Relaxed structures: P-6m2 NbN(10-10) on P63/mmc Hf3Al3C5(0001)

8 cells of NbN(10-10) on 7 of Hf3Al3C5(0001), with [0001] along [1-100]; the film is strained by −0.1% and −1.7% in the plane and +0.6% along its normal. The learned potential PET-MAD placed the film on the substrate, for up to three pairs of terminations. DFT then relaxed up to 6 Å on each side of the interface, with the rest of the substrate held and the rest of the film rigid, and the same atoms of each slab alone.

The interface (21 Al, 35 C, 21 Hf, 40 N and 40 Nb atoms), relaxed in r2SCAN+rVV10:
157
Lattice="0 5.737 0 -11.5929 -2.8685 0 0 0 38.4" pbc="T T F"
Al -9.94 -0.002 6.747
Al -6.627 -0.002 6.747
Al -3.315 -0.002 6.747
Al -8.283 2.866 6.747
Al -4.971 2.866 6.747
Al -1.659 2.866 6.747
Al -0.003 5.735 6.747
C -9.939 -1.915 6.968
C -8.283 0.953 6.968
C -4.971 0.953 6.968
C -1.659 0.953 6.968
C -6.627 3.822 6.968
C -3.315 3.822 6.968
C -0.003 3.822 6.968
Al -9.935 -1.911 8.927
Al -11.591 0.957 8.927
Al -8.279 0.957 8.927
Al -4.967 0.957 8.927
Al -1.655 0.957 8.927
Al -6.623 3.826 8.927
Al -3.311 3.826 8.927
C -9.936 0.001 9.837
C -6.624 0.001 9.837
C -3.312 0.001 9.837
C 0 0.001 9.837
C -8.28 2.869 9.837
C -4.968 2.869 9.837
C -1.656 2.869 9.837
Hf -8.281 -0.957 11.22
Hf -4.969 -0.957 11.22
Hf -9.937 1.912 11.22
Hf -6.625 1.912 11.22
Hf -3.313 1.912 11.22
Hf -0.001 1.912 11.22
Hf -1.657 4.78 11.22
C -9.937 -1.912 12.516
C -8.281 0.956 12.516
C -4.968 0.956 12.516
C -1.656 0.956 12.516
C -6.625 3.825 12.516
C -3.312 3.825 12.516
C 0 3.825 12.516
Hf -6.62 0.001 13.845
Hf -3.308 -0.001 13.847
Hf -8.281 2.869 13.845
Hf 0 5.736 13.848
Hf -9.937 0.002 13.855
Hf -4.964 2.871 13.854
Hf -1.654 2.87 13.862
C -8.284 -0.956 15.211
C -4.967 -0.954 15.214
C -9.936 1.915 15.215
C -6.62 1.913 15.21
C -3.307 1.912 15.217
C -0.002 1.912 15.218
C -1.655 4.785 15.222
Hf -9.951 -1.915 16.467
Hf -11.588 0.976 16.505
Hf -8.264 0.963 16.467
Hf -4.952 0.954 16.465
Hf -1.655 0.95 16.475
Hf -6.64 3.831 16.465
Hf -3.318 3.843 16.501
C -6.686 -0.005 17.934
C -3.346 -0.013 17.929
C -11.559 2.854 17.931
C -8.212 2.862 17.933
C -9.973 -0.002 17.962
C -4.923 2.865 17.959
C -1.651 2.869 17.984
Al -8.375 -0.994 18.727
Al -6.521 1.875 18.728
Al -3.273 1.872 18.736
Al -0.029 1.871 18.737
Al -5.095 -0.994 18.754
Al -9.808 1.875 18.76
Al -1.667 4.75 18.801
N -8.829 -1.129 20.606
N -5.901 -1.133 20.601
N -8.962 1.735 20.602
N -6.037 1.739 20.604
N -3.101 1.735 20.628
N -0.171 1.735 20.631
N -3.032 4.591 20.656
N -0.228 4.59 20.665
Nb -10.344 0.307 21.393
Nb -7.433 0.308 21.381
Nb -4.52 0.303 21.402
Nb -1.634 0.298 21.425
Nb -10.343 3.171 21.405
Nb -7.431 3.177 21.381
Nb -4.517 3.176 21.39
Nb -1.633 3.171 21.411
N -10.324 -1.127 23.087
N -7.425 -1.129 23.074
N -10.332 1.734 23.094
N -7.437 1.739 23.074
N -4.538 1.742 23.085
N -1.635 1.743 23.099
N -4.53 4.603 23.09
N -1.635 4.599 23.113
Nb -8.877 0.304 23.948
Nb -5.983 0.304 23.947
Nb -8.878 3.173 23.948
Nb -5.985 3.172 23.947
Nb -3.086 0.304 23.959
Nb -0.183 0.304 23.96
Nb -3.087 3.171 23.959
Nb -0.183 3.171 23.96
N -8.879 -1.131 25.659
N -5.981 -1.131 25.659
N -8.879 1.738 25.659
N -5.981 1.738 25.659
N -3.083 1.738 25.659
N -0.184 1.738 25.659
N -3.083 4.606 25.659
N -0.184 4.606 25.659
Nb -10.332 0.304 26.52
Nb -7.433 0.304 26.52
Nb -4.535 0.304 26.52
Nb -1.637 0.304 26.52
Nb -10.332 3.172 26.52
Nb -7.433 3.172 26.52
Nb -4.535 3.172 26.52
Nb -1.637 3.172 26.52
N -10.334 -1.131 28.228
N -7.436 -1.131 28.228
N -10.334 1.738 28.228
N -7.436 1.738 28.228
N -4.538 1.738 28.228
N -1.639 1.738 28.228
N -4.538 4.606 28.228
N -1.639 4.606 28.228
Nb -8.885 0.304 29.096
Nb -5.987 0.304 29.096
Nb -3.089 0.304 29.096
Nb -0.191 0.304 29.096
Nb -8.885 3.172 29.096
Nb -5.987 3.172 29.096
Nb -3.089 3.172 29.096
Nb -0.191 3.172 29.096
N -8.885 -1.13 30.778
N -5.987 -1.13 30.778
N -8.885 1.738 30.778
N -5.987 1.739 30.778
N -3.088 1.739 30.778
N -0.19 1.739 30.778
N -3.088 4.607 30.778
N -0.19 4.607 30.778
Nb -10.333 0.308 31.651
Nb -7.435 0.308 31.651
Nb -4.536 0.308 31.651
Nb -1.638 0.308 31.651
Nb -10.333 3.177 31.651
Nb -7.435 3.177 31.651
Nb -4.536 3.177 31.651
Nb -1.638 3.177 31.651

The strained slab of P-6m2 NbN(10-10) alone (40 N and 40 Nb atoms), relaxed in r2SCAN+rVV10:
80
Lattice="0 5.737 0 -11.5929 -2.8685 0 0 0 24" pbc="T T F"
N -8.88 -1.104 6.524
N -5.982 -1.104 6.524
N -8.88 1.764 6.524
N -5.982 1.764 6.524
N -3.084 1.764 6.524
N -0.185 1.764 6.524
N -3.084 4.633 6.524
N -0.185 4.633 6.524
Nb -10.329 -2.538 7.139
Nb -10.329 0.331 7.139
Nb -7.431 0.331 7.139
Nb -4.533 0.331 7.139
Nb -1.634 0.331 7.139
Nb -7.431 3.199 7.139
Nb -4.533 3.199 7.139
Nb -1.634 3.199 7.139
N -10.329 -1.105 8.904
N -7.431 -1.105 8.904
N -4.533 -1.105 8.904
N -10.329 1.764 8.904
N -7.431 1.764 8.904
N -4.533 1.764 8.904
N -1.635 1.764 8.904
N -1.635 4.633 8.905
Nb -8.88 0.33 9.761
Nb -5.982 0.33 9.761
Nb -3.084 0.33 9.761
Nb -0.185 0.33 9.761
Nb -8.88 3.198 9.761
Nb -5.982 3.198 9.761
Nb -3.084 3.198 9.761
Nb -0.185 3.198 9.761
N -8.879 -1.105 11.482
N -5.981 -1.105 11.482
N -8.879 1.764 11.482
N -5.981 1.764 11.482
N -3.083 1.764 11.482
N -0.184 1.764 11.482
N -3.083 4.632 11.482
N -0.184 4.632 11.482
Nb -10.332 -2.538 12.343
Nb -10.332 0.33 12.343
Nb -7.434 0.33 12.343
Nb -4.535 0.33 12.343
Nb -1.637 0.33 12.343
Nb -7.434 3.199 12.343
Nb -4.535 3.199 12.343
Nb -1.637 3.199 12.343
N -10.334 -1.104 14.051
N -7.436 -1.104 14.051
N -4.538 -1.104 14.051
N -10.334 1.764 14.051
N -7.436 1.764 14.051
N -4.538 1.764 14.051
N -1.64 1.764 14.051
N -1.64 4.633 14.051
Nb -8.886 0.33 14.92
Nb -5.987 0.33 14.92
Nb -3.089 0.33 14.92
Nb -0.191 0.33 14.92
Nb -8.886 3.199 14.92
Nb -5.987 3.199 14.92
Nb -3.089 3.199 14.92
Nb -0.191 3.199 14.92
N -8.885 -1.104 16.601
N -5.987 -1.104 16.601
N -8.885 1.765 16.601
N -5.987 1.765 16.601
N -3.089 1.765 16.601
N -0.19 1.765 16.601
N -3.089 4.633 16.601
N -0.19 4.633 16.601
Nb -10.333 -2.534 17.474
Nb -10.333 0.334 17.474
Nb -7.435 0.334 17.474
Nb -4.537 0.334 17.474
Nb -1.638 0.334 17.474
Nb -7.435 3.203 17.474
Nb -4.537 3.203 17.474
Nb -1.638 3.203 17.474
